Relaxed structures: Pm-3m Ti3InN(111) on Fm-3m Au(111)

1 cell of Ti3InN(111) on 4 of Au(111), with [1-10] along [10-1]; the film is strained by −1.6% and −1.6% in the plane and +1.9% along its normal. The learned potential PET-MAD placed the film on the substrate, for up to three pairs of terminations. DFT then relaxed up to 6 Å on each side of the interface, with the rest of the substrate held and the rest of the film rigid, and the same atoms of each slab alone.

The interface (20 Au, 5 In, 5 N and 15 Ti atoms), relaxed in r2SCAN+rVV10:
45
Lattice="5.8147 0 0 -2.9074 5.0357 0 0 0 35.84" pbc="T T F"
Au 0.001 1.676 6.663
Au 2.909 1.676 6.663
Au -1.452 4.194 6.663
Au 1.455 4.194 6.663
Au 1.454 2.514 9.091
Au 4.361 2.514 9.091
Au 0 5.032 9.091
Au 2.908 5.032 9.091
Au 1.454 0.839 11.462
Au 4.361 0.839 11.462
Au 0 3.357 11.462
Au 2.907 3.357 11.462
Au 0.017 1.671 13.828
Au 2.924 1.671 13.828
Au -1.437 4.188 13.806
Au 1.47 4.188 13.828
Au -1.43 2.534 16.225
Au -2.856 5.008 16.224
Au 0 5.01 16.226
Au 1.479 2.505 16.273
Ti 1.47 0.828 18.486
In 4.379 0.831 18.523
Ti 0.016 3.35 18.479
Ti 2.927 3.352 18.486
N 1.47 2.511 19.691
Ti 0.037 1.673 20.947
Ti 2.92 1.674 20.947
In -1.428 4.185 20.898
Ti 1.478 4.17 20.949
N 4.391 0.825 22.144
Ti -1.407 2.501 23.382
In 1.498 2.498 23.382
Ti -2.866 5.016 23.378
Ti 0.043 5.016 23.387
N -1.414 4.18 24.613
Ti 1.501 0.829 25.824
In 4.408 0.827 25.794
Ti 0.05 3.34 25.818
Ti 2.949 3.339 25.828
N 1.498 2.503 27.069
In -1.408 4.183 28.22
Ti 0.064 1.675 28.364
Ti 2.929 1.676 28.368
Ti 1.499 4.157 28.368
N 4.405 0.825 29.197

The strained slab of Pm-3m Ti3InN(111) alone (5 In, 5 N and 15 Ti atoms), relaxed in r2SCAN+rVV10:
25
Lattice="5.8147 0 0 -2.9074 5.0357 0 0 0 25.6" pbc="T T F"
In 4.364 0.839 7.282
Ti 1.456 0.864 7.756
Ti 0.015 3.349 7.754
Ti 2.888 3.344 7.757
N 1.449 2.521 8.91
Ti -0.016 1.669 10.086
Ti 2.924 1.67 10.083
In -1.453 4.197 10.102
Ti 1.454 4.215 10.087
N 4.361 0.84 11.322
Ti -1.443 2.517 12.542
In 1.463 2.515 12.543
Ti -2.902 5.032 12.539
Ti 0.008 5.032 12.548
N -1.449 4.197 13.773
Ti 1.465 0.846 14.985
In 4.372 0.844 14.954
Ti 0.014 3.356 14.979
Ti 2.913 3.356 14.989
N 1.463 2.52 16.229
In -1.443 4.2 17.381
Ti 0.028 1.691 17.525
Ti 2.894 1.693 17.529
Ti 1.463 4.174 17.529
N 4.369 0.841 18.358

The interface (20 Au, 5 In, 5 N and 15 Ti atoms), relaxed in r2SCAN+rVV10:
45
Lattice="5.8147 0 0 -2.9074 5.0357 0 0 0 35.84" pbc="T T F"
Au 0.001 1.676 6.795
Au 2.909 1.676 6.795
Au -1.452 4.194 6.795
Au 1.455 4.194 6.795
Au 1.454 2.514 9.223
Au 4.361 2.514 9.223
Au 0 5.032 9.223
Au 2.908 5.032 9.223
Au 1.454 0.839 11.594
Au 4.361 0.839 11.594
Au 0 3.357 11.594
Au 2.907 3.357 11.594
Au 0.018 1.702 13.945
Au -1.404 4.169 13.932
Au 1.444 4.171 13.945
Au 2.925 1.669 13.994
Au -2.858 5.009 16.088
Au 1.523 2.479 16.448
Au -1.423 2.481 16.457
Au 0.048 5.03 16.458
N -2.894 5.031 18.224
Ti 1.551 0.871 18.799
Ti 4.307 0.874 18.838
Ti 2.931 3.261 18.797
In 0.018 3.35 18.839
N 2.912 1.68 20.093
In 0.004 0.003 21.327
Ti -1.448 2.523 21.306
Ti 1.447 2.526 21.297
Ti 0.003 5.034 21.306
N -0.008 3.363 22.544
Ti -0.009 1.69 23.779
In 2.898 1.691 23.774
Ti -1.464 4.212 23.773
Ti 1.444 4.206 23.769
N 5.802 0.01 24.974
Ti 1.407 0.837 26.234
Ti 4.38 0.838 26.236
In -0.015 3.378 26.161
Ti 2.892 3.405 26.237
N 2.89 1.691 27.365
Ti 2.897 0.059 28.588
Ti 1.474 2.525 28.58
Ti 4.314 2.524 28.573
In -0.012 0.026 29.081

The strained slab of Pm-3m Ti3InN(111) alone (5 In, 5 N and 15 Ti atoms), relaxed in r2SCAN+rVV10:
25
Lattice="5.8147 0 0 -2.9074 5.0357 0 0 0 25.6" pbc="T T F"
N -2.899 5.032 7.288
In 0.008 3.353 8.046
Ti 1.5 0.858 8.075
Ti 4.33 0.858 8.073
Ti 2.915 3.309 8.075
N 2.916 1.674 9.341
Ti -1.448 2.512 10.593
Ti 1.464 2.513 10.593
In -2.899 5.033 10.566
Ti 0.01 5.034 10.593
N 0.003 3.353 11.814
Ti 1.454 4.196 13.049
Ti 0.001 1.68 13.058
In 2.909 1.681 13.053
Ti -1.453 4.202 13.052
N 5.812 0.001 14.253
In -0.004 3.368 15.44
Ti 1.417 0.827 15.514
Ti 4.39 0.828 15.515
Ti 2.903 3.395 15.516
N 2.901 1.681 16.644
Ti 2.908 0.049 17.867
Ti 1.484 2.515 17.859
Ti 4.325 2.514 17.852
In -0.001 0.016 18.36
